Relaxed structures: Fm-3m Au(111) on Pm-3m CoAl(111)

13 cells of Au(111) on 7 of CoAl(111), with [4-1-3] along [2-31]; the film is strained by +0.5% and +0.5% in the plane and −0.8% along its normal. The learned potential PET-MAD placed the film on the substrate, for up to three pairs of terminations. DFT then relaxed up to 6 Å on each side of the interface, with the rest of the substrate held and the rest of the film rigid, and the same atoms of each slab alone.

The interface (Al56Au65Co56), relaxed in r2SCAN+rVV10:
177
Lattice="-1.9916 10.3485 0 -7.9663 -6.899 0 0 0 38.4" pbc="T T F"
Al -5.976 -3.45 7.48
Al -7.967 0 7.48
Al -3.984 0 7.48
Al -0.001 -0.001 7.48
Al -5.976 3.449 7.48
Al -1.992 3.449 7.48
Al -3.984 6.899 7.48
Co -7.966 -4.601 8.318
Co -5.975 -1.151 8.318
Co -1.992 -1.151 8.318
Co -7.966 2.298 8.318
Co -3.983 2.298 8.318
Co -5.975 5.748 8.318
Co -1.992 5.748 8.318
Al -7.967 -2.299 8.986
Al -3.984 -2.299 8.986
Al -5.976 1.15 8.986
Al -1.993 1.15 8.986
Al -7.967 4.6 8.986
Al -3.984 4.6 8.986
Al -1.993 8.049 8.986
Co -5.974 -3.449 9.915
Co -7.966 0.001 9.915
Co -3.983 0.001 9.915
Co 0 0.001 9.915
Co -5.974 3.45 9.915
Co -1.991 3.45 9.915
Co -3.983 6.9 9.915
Al -7.967 -4.599 10.682
Al -5.975 -1.149 10.682
Al -1.992 -1.149 10.682
Al -7.967 2.3 10.682
Al -3.983 2.3 10.682
Al -5.975 5.749 10.682
Al -1.992 5.75 10.682
Co -7.966 -2.3 11.501
Co -3.983 -2.3 11.501
Co -5.975 1.15 11.501
Co -1.992 1.15 11.501
Co -7.966 4.599 11.501
Co -3.983 4.599 11.501
Co -1.992 8.049 11.501
Al -5.976 -3.45 12.307
Al -7.967 0 12.307
Al -3.984 0 12.307
Al -0.001 0 12.307
Al -5.976 3.449 12.307
Al -1.992 3.449 12.307
Al -3.984 6.899 12.307
Co -7.966 -4.599 13.111
Co -5.975 -1.15 13.111
Co -1.992 -1.15 13.111
Co -7.966 2.3 13.111
Co -3.983 2.3 13.111
Co -5.975 5.749 13.111
Co -1.992 5.749 13.111
Al -7.966 -2.3 13.924
Al -3.983 -2.3 13.924
Al -5.975 1.15 13.924
Al -1.992 1.15 13.924
Al -7.966 4.599 13.924
Al -3.983 4.599 13.924
Al -1.992 8.049 13.924
Co -7.962 -6.896 14.732
Co -5.974 -3.45 14.73
Co -7.965 -0.004 14.732
Co -3.981 0.003 14.739
Co -5.973 3.446 14.739
Co -1.995 3.45 14.74
Co -3.987 6.9 14.732
Al -7.97 -4.6 15.56
Al -5.972 -1.147 15.561
Al -1.992 -1.142 15.559
Al -7.957 2.295 15.559
Al -3.982 2.3 15.584
Al -5.973 5.745 15.56
Al -1.999 5.745 15.559
Co -7.969 -2.301 16.347
Co -7.963 4.597 16.349
Co -1.991 8.049 16.303
Co -3.984 -2.298 16.35
Co -5.965 1.138 16.369
Co -1.985 1.162 16.37
Co -3.998 4.598 16.371
Al -5.976 -3.451 17.148
Al -7.966 -0.005 17.174
Al -3.969 0.013 17.188
Al -5.969 3.43 17.19
Al -9.954 3.451 17.175
Al -2.01 3.454 17.189
Al -3.987 6.901 17.174
Co -1.985 -1.128 17.95
Co -7.948 2.283 17.95
Co -7.965 -4.579 17.979
Co -5.961 -1.165 17.98
Co -3.983 2.302 18.038
Co -5.997 5.74 17.982
Co -2.017 5.743 17.95
Al -1.987 8.046 18.684
Al -7.957 -2.269 18.817
Al -3.961 -2.332 18.823
Al -8.006 4.594 18.822
Al -5.928 1.067 18.906
Al -1.942 1.231 18.916
Al -4.079 4.605 18.917
Co -5.98 -3.449 19.467
Co -3.801 -0.101 19.532
Co -8.07 -0.005 19.525
Co -9.907 3.346 19.525
Co -6.155 3.34 19.539
Co -2.004 3.655 19.534
Co -3.922 6.997 19.524
Au -7.918 -4.549 20.716
Au -5.949 -1.218 20.724
Au -6.042 5.779 20.724
Au -1.97 8.041 21.2
Au -3.246 -2.03 21.367
Au -8.55 -1.802 21.369
Au -1.626 0.146 21.373
Au -7.01 1.35 21.359
Au -8.101 3.84 21.373
Au -3.278 5.413 21.364
Au -4.336 0.724 21.824
Au -2.432 2.785 21.832
Au -5.168 3.409 21.827
Au -5.978 -3.459 22.611
Au -7.723 -5.825 23.646
Au -7.177 -0.735 23.65
Au -5.041 6.591 23.637
Au -8.512 1.942 23.722
Au -2.043 6.415 23.723
Au -3.411 8.92 23.723
Au -8.622 -3.176 23.83
Au -4.442 -1.287 23.821
Au -6.87 4.473 23.835
Au -2.609 1.184 23.977
Au -5.647 1.672 23.973
Au -3.701 4.076 23.974
Au -6.13 -5.116 26.157
Au -4.445 -2.728 26.157
Au -7.356 -2.463 26.157
Au -2.76 -0.34 26.157
Au -5.671 -0.075 26.157
Au -8.581 0.191 26.157
Au -1.075 2.048 26.157
Au -3.986 2.313 26.157
Au -6.896 2.579 26.157
Au -9.807 2.844 26.157
Au -2.3 4.701 26.157
Au -5.211 4.967 26.157
Au -3.526 7.355 26.157
Au -7.506 -4.145 28.508
Au -2.91 -2.022 28.508
Au -5.821 -1.757 28.508
Au -8.732 -1.492 28.508
Au -1.225 0.366 28.508
Au -4.136 0.631 28.508
Au -7.047 0.896 28.508
Au -2.451 3.019 28.508
Au -5.361 3.285 28.508
Au -8.272 3.55 28.508
Au -3.676 5.673 28.508
Au -6.587 5.938 28.508
Au -1.991 8.061 28.508
Au -7.66 -5.824 30.913
Au -5.975 -3.436 30.913
Au -4.29 -1.047 30.913
Au -7.201 -0.782 30.913
Au -2.605 1.341 30.913
Au -5.516 1.606 30.913
Au -8.426 1.871 30.913
Au -0.92 3.729 30.913
Au -3.83 3.994 30.913
Au -6.741 4.26 30.913
Au -2.145 6.382 30.913
Au -5.056 6.648 30.913
Au -3.371 9.036 30.913

The strained slab of Fm-3m Au(111) alone (Au65), relaxed in r2SCAN+rVV10:
65
Lattice="-1.9916 10.3485 0 -7.9663 -6.899 0 0 0 23.04" pbc="T T F"
Au -7.526 -4.157 6.821
Au -2.931 -2.032 6.821
Au -5.84 -1.771 6.821
Au -8.751 -1.503 6.822
Au -1.247 0.356 6.821
Au -4.158 0.62 6.819
Au -7.067 0.885 6.821
Au -2.473 3.008 6.821
Au -5.383 3.273 6.819
Au -8.294 3.538 6.82
Au -3.697 5.662 6.821
Au -6.607 5.923 6.82
Au -2.012 8.05 6.822
Au -7.67 -5.838 9.197
Au -5.985 -3.449 9.197
Au -4.301 -1.061 9.198
Au -7.211 -0.796 9.197
Au -2.616 1.327 9.197
Au -5.526 1.593 9.197
Au -8.436 1.858 9.197
Au -0.93 3.715 9.197
Au -3.842 3.981 9.197
Au -6.752 4.245 9.197
Au -2.156 6.369 9.197
Au -5.068 6.634 9.197
Au -3.382 9.022 9.197
Au -6.119 -5.121 11.528
Au -4.434 -2.733 11.528
Au -7.344 -2.468 11.528
Au -2.748 -0.345 11.528
Au -5.659 -0.08 11.528
Au -8.57 0.186 11.528
Au -1.063 2.043 11.528
Au -3.974 2.309 11.528
Au -6.885 2.574 11.528
Au -9.796 2.839 11.528
Au -2.289 4.697 11.528
Au -5.2 4.962 11.528
Au -3.514 7.35 11.528
Au -7.495 -4.15 13.879
Au -2.899 -2.027 13.879
Au -5.809 -1.762 13.879
Au -8.72 -1.496 13.879
Au -1.214 0.361 13.879
Au -4.124 0.626 13.879
Au -7.035 0.892 13.879
Au -2.439 3.014 13.879
Au -5.35 3.28 13.879
Au -8.261 3.545 13.879
Au -3.665 5.668 13.879
Au -6.575 5.933 13.879
Au -1.98 8.056 13.879
Au -7.649 -5.828 16.285
Au -5.964 -3.44 16.285
Au -4.279 -1.052 16.285
Au -7.189 -0.787 16.285
Au -2.593 1.336 16.285
Au -5.504 1.601 16.285
Au -8.415 1.867 16.285
Au -0.908 3.724 16.285
Au -3.819 3.989 16.285
Au -6.73 4.255 16.285
Au -2.134 6.378 16.285
Au -5.045 6.643 16.285
Au -3.359 9.031 16.285

The interface (Al56Au65Co56), relaxed in r2SCAN+rVV10:
177
Lattice="-1.9916 10.3485 0 -7.9663 -6.899 0 0 0 38.4" pbc="T T F"
Co -7.967 -2.3 7.469
Co -3.984 -2.3 7.469
Co -5.975 1.15 7.469
Co -1.992 1.15 7.469
Co -7.967 4.599 7.469
Co -3.984 4.599 7.469
Co -1.992 8.049 7.469
Al -5.975 -3.449 8.079
Al -7.967 0 8.079
Al -3.983 0 8.079
Al 0 0 8.079
Al -5.975 3.45 8.079
Al -1.992 3.45 8.079
Al -3.983 6.899 8.079
Co -7.966 -4.599 8.92
Co -5.974 -1.15 8.92
Co -1.991 -1.15 8.92
Co -7.966 2.3 8.92
Co -3.982 2.3 8.92
Co -5.974 5.749 8.92
Co -1.991 5.749 8.92
Al -7.967 -2.3 9.749
Al -3.983 -2.3 9.749
Al -5.975 1.15 9.749
Al -1.992 1.15 9.749
Al -7.967 4.599 9.749
Al -3.983 4.599 9.749
Al -1.992 8.049 9.749
Co -5.974 -3.449 10.577
Co -7.966 0 10.577
Co -3.983 0 10.577
Co 0 0 10.577
Co -5.974 3.45 10.577
Co -1.991 3.45 10.577
Co -3.983 6.899 10.577
Al -7.967 -4.599 11.343
Al -5.975 -1.15 11.343
Al -1.992 -1.15 11.343
Al -7.967 2.3 11.343
Al -3.983 2.3 11.343
Al -5.975 5.749 11.343
Al -1.992 5.749 11.343
Co -7.966 -2.3 12.179
Co -3.983 -2.3 12.179
Co -5.974 1.15 12.179
Co -1.991 1.15 12.179
Co -7.966 4.6 12.179
Co -3.983 4.599 12.179
Co -1.991 8.049 12.179
Al -5.975 -3.449 12.977
Al -7.966 0 12.977
Al -3.983 0 12.977
Al 0 0 12.977
Al -5.975 3.45 12.977
Al -1.992 3.45 12.977
Al -3.983 6.899 12.977
Co -7.966 -4.599 13.79
Co -5.975 -1.15 13.79
Co -1.992 -1.15 13.79
Co -7.966 2.3 13.79
Co -3.983 2.3 13.79
Co -5.975 5.749 13.79
Co -1.992 5.749 13.79
Al -7.962 -2.305 14.617
Al -3.991 -2.302 14.617
Al -5.98 1.15 14.61
Al -1.99 1.146 14.61
Al -7.965 4.606 14.617
Al -3.982 4.603 14.61
Al -1.993 8.049 14.602
Co -5.976 -3.451 15.44
Co -7.972 -0.003 15.399
Co -3.992 -0.008 15.406
Co -9.956 3.446 15.4
Co -1.982 3.445 15.407
Co -5.977 3.459 15.406
Co -3.985 6.902 15.4
Al -2.003 -1.15 16.242
Al -7.964 2.307 16.24
Al -3.984 2.299 16.184
Al -1.989 5.74 16.242
Al -7.963 -4.61 16.257
Al -5.986 -1.15 16.254
Al -5.971 5.757 16.258
Co -1.999 1.128 17.036
Co -5.991 1.163 17.034
Co -3.965 4.603 17.035
Co -1.995 8.047 17.019
Co -7.971 -2.319 17.066
Co -3.999 -2.291 17.067
Co -7.95 4.603 17.065
Al -7.98 0.005 17.814
Al -3.975 6.906 17.813
Al -1.993 10.337 17.816
Al -4.016 0.007 17.868
Al -1.982 3.419 17.871
Al -5.955 3.471 17.868
Al -5.978 -3.451 17.976
Co -3.984 2.3 18.489
Co -7.965 -4.673 18.664
Co -6.041 -1.114 18.657
Co -1.99 -1.147 18.663
Co -7.969 2.295 18.658
Co -5.915 5.788 18.668
Co -1.998 5.751 18.663
Al -1.991 8.045 19.439
Al -8.068 -2.457 19.491
Al -4.069 -2.131 19.491
Al -2.178 1.164 19.492
Al -5.869 1.299 19.488
Al -3.9 4.426 19.492
Al -7.781 4.574 19.486
Au -7.989 -0.011 20.426
Au -9.947 3.425 20.431
Au -3.984 6.914 20.417
Au -3.981 2.308 21.143
Au -5.291 -0.344 21.305
Au -1.035 2.478 21.314
Au -5.624 4.765 21.306
Au -2.502 -0.718 21.356
Au -7.332 2.514 21.352
Au -2.124 5.087 21.362
Au -6.343 -5.047 21.791
Au -4.401 -2.963 21.807
Au -7.175 -2.325 21.8
Au -2.625 1.325 23.535
Au -5.504 1.613 23.528
Au -3.814 3.958 23.533
Au -8.471 1.887 23.791
Au -2.077 6.414 23.788
Au -3.359 8.95 23.796
Au -7.825 -5.936 23.88
Au -4.218 -0.996 23.859
Au -7.186 -0.611 23.893
Au -0.995 3.74 23.857
Au -6.713 4.162 23.86
Au -4.886 6.534 23.892
Au -5.973 -3.456 24.028
Au -7.509 -4.159 26.184
Au -2.913 -2.036 26.184
Au -5.824 -1.771 26.184
Au -8.735 -1.506 26.184
Au -1.228 0.352 26.184
Au -4.139 0.617 26.184
Au -7.05 0.883 26.184
Au -2.454 3.005 26.184
Au -5.365 3.271 26.184
Au -8.275 3.536 26.184
Au -3.679 5.659 26.184
Au -6.59 5.924 26.184
Au -1.994 8.047 26.184
Au -6.131 -5.135 28.535
Au -4.445 -2.747 28.535
Au -7.356 -2.482 28.535
Au -2.76 -0.359 28.535
Au -5.671 -0.094 28.535
Au -8.582 0.172 28.535
Au -1.075 2.029 28.535
Au -3.986 2.294 28.535
Au -6.897 2.56 28.535
Au -9.807 2.825 28.535
Au -2.301 4.683 28.535
Au -5.211 4.948 28.535
Au -3.526 7.336 28.535
Au -7.661 -5.841 30.941
Au -5.976 -3.453 30.941
Au -4.291 -1.065 30.941
Au -7.202 -0.799 30.941
Au -2.606 1.323 30.941
Au -5.516 1.589 30.941
Au -8.427 1.854 30.941
Au -0.921 3.712 30.941
Au -3.831 3.977 30.941
Au -6.742 4.242 30.941
Au -2.146 6.365 30.941
Au -5.057 6.63 30.941
Au -3.372 9.018 30.941
